Relaxed structures: Fm-3m Ag(100) on Cmc21 BaZnF4(010)

6 cells of Ag(100) on 2 of BaZnF4(010), with [011] along [001]; the film is strained by −0.2% and −2.7% in the plane and +2.0% along its normal. The learned potential PET-MAD placed the film on the substrate, for up to three pairs of terminations. DFT then relaxed up to 6 Å on each side of the interface, with the rest of the substrate held and the rest of the film rigid, and the same atoms of each slab alone.

The interface (Ag36Ba12F48Zn12), relaxed in r2SCAN+rVV10:
108
Lattice="0 5.7647 0 -8.4256 0 0 0 0 46.08" pbc="T T F"
F -6.321 4.337 6.687
F -2.108 4.337 6.687
F -6.319 1.526 7.115
F -2.107 1.526 7.115
Ba -4.216 2.943 7.627
Ba -0.003 2.943 7.627
Zn -6.32 5.641 8.125
Zn -2.107 5.641 8.125
F -4.212 5.594 8.38
F 0.001 5.594 8.38
F -6.318 3.821 9.211
F -2.105 3.821 9.211
F -6.318 0.862 9.874
F -2.105 0.862 9.874
F -8.425 2.649 10.614
F -4.212 2.649 10.614
Zn -6.319 2.677 10.809
Zn -2.106 2.677 10.809
Ba -4.213 5.754 11.59
Ba 0 5.754 11.59
F -6.319 4.236 11.979
F -2.106 4.236 11.979
F -6.319 1.475 12.383
F -2.106 1.475 12.383
F -4.213 4.358 13.811
F 0 4.358 13.811
F -4.213 1.354 14.215
F 0 1.354 14.215
Ba -6.319 2.872 14.604
Ba -2.106 2.872 14.604
Zn -4.213 5.557 15.397
Zn 0 5.557 15.397
F -6.319 5.519 15.57
F -2.106 5.519 15.57
F -4.213 3.696 16.279
F 0 3.696 16.279
F -4.213 0.813 17.079
F 0 0.813 17.079
F -6.319 2.636 17.787
F -2.106 2.636 17.787
Zn -4.213 2.674 17.96
Zn 0 2.674 17.96
Ba -6.319 5.754 18.753
Ba -2.106 5.754 18.753
F -4.213 4.236 19.142
F 0 4.236 19.142
F -4.213 1.475 19.547
F 0 1.475 19.547
F -6.319 4.358 20.974
F -2.106 4.358 20.974
F -6.319 1.354 21.378
F -2.106 1.354 21.378
Ba -4.213 2.859 21.792
Ba 0 2.861 21.795
Zn -6.314 5.556 22.542
Zn -2.111 5.556 22.543
F -8.425 5.528 22.749
F -4.213 5.522 22.733
F -6.313 3.749 23.489
F -2.112 3.747 23.49
F -6.302 0.92 24.152
F -2.122 0.921 24.153
F -4.212 2.687 25.001
F 0 2.681 24.955
Zn -6.319 2.719 25.207
Zn -2.106 2.719 25.208
Ba 0.001 5.76 25.717
Ba -4.212 5.759 25.766
F -6.331 4.35 26.246
F -2.093 4.35 26.246
F -6.341 1.418 26.654
F -2.083 1.418 26.654
Ag -7.016 1.487 29.091
Ag -1.398 1.489 29.091
Ag -7.016 4.365 29.087
Ag -1.4 4.367 29.087
Ag -4.207 1.491 29.159
Ag -4.208 4.368 29.158
Ag -8.421 0.046 31.12
Ag -8.421 2.922 31.127
Ag -5.622 0.046 31.157
Ag -2.793 0.046 31.157
Ag -5.623 2.926 31.161
Ag -2.792 2.926 31.161
Ag -7.021 1.483 33.227
Ag -4.207 1.485 33.232
Ag -1.394 1.484 33.227
Ag -7.022 4.368 33.221
Ag -4.207 4.369 33.228
Ag -1.393 4.369 33.221
Ag -8.42 0.044 35.301
Ag -5.612 0.044 35.301
Ag -2.803 0.044 35.301
Ag -8.42 2.926 35.301
Ag -5.612 2.926 35.301
Ag -2.803 2.926 35.301
Ag -7.021 1.482 37.389
Ag -4.213 1.482 37.389
Ag -1.404 1.482 37.389
Ag -7.021 4.364 37.389
Ag -4.213 4.364 37.389
Ag -1.404 4.364 37.389
Ag -5.618 0.042 39.44
Ag -2.809 0.042 39.44
Ag -0.001 0.042 39.44
Ag -5.618 2.925 39.44
Ag -2.809 2.925 39.44
Ag -0.001 2.925 39.44

The strained slab of Fm-3m Ag(100) alone (Ag36), relaxed in r2SCAN+rVV10:
36
Lattice="0 5.7647 0 -8.4256 0 0 0 0 24" pbc="T T F"
Ag -7.016 1.479 6.82
Ag -4.207 1.479 6.82
Ag -1.399 1.479 6.82
Ag -7.016 4.361 6.82
Ag -4.207 4.361 6.82
Ag -1.399 4.361 6.82
Ag -8.419 0.036 8.871
Ag -5.611 0.036 8.871
Ag -2.802 0.036 8.871
Ag -8.419 2.919 8.871
Ag -5.611 2.919 8.871
Ag -2.802 2.919 8.871
Ag -7.014 1.477 10.958
Ag -4.205 1.477 10.958
Ag -1.397 1.477 10.958
Ag -7.014 4.359 10.958
Ag -4.205 4.359 10.958
Ag -1.397 4.359 10.958
Ag -8.417 0.036 13.042
Ag -5.608 0.036 13.042
Ag -2.8 0.036 13.042
Ag -8.417 2.918 13.042
Ag -5.608 2.918 13.042
Ag -2.8 2.918 13.042
Ag -7.018 1.474 15.129
Ag -4.21 1.474 15.129
Ag -1.401 1.474 15.129
Ag -7.018 4.356 15.129
Ag -4.21 4.356 15.129
Ag -1.401 4.356 15.129
Ag -8.423 0.035 17.18
Ag -5.615 0.035 17.18
Ag -2.806 0.035 17.18
Ag -8.423 2.917 17.18
Ag -5.615 2.917 17.18
Ag -2.806 2.917 17.18
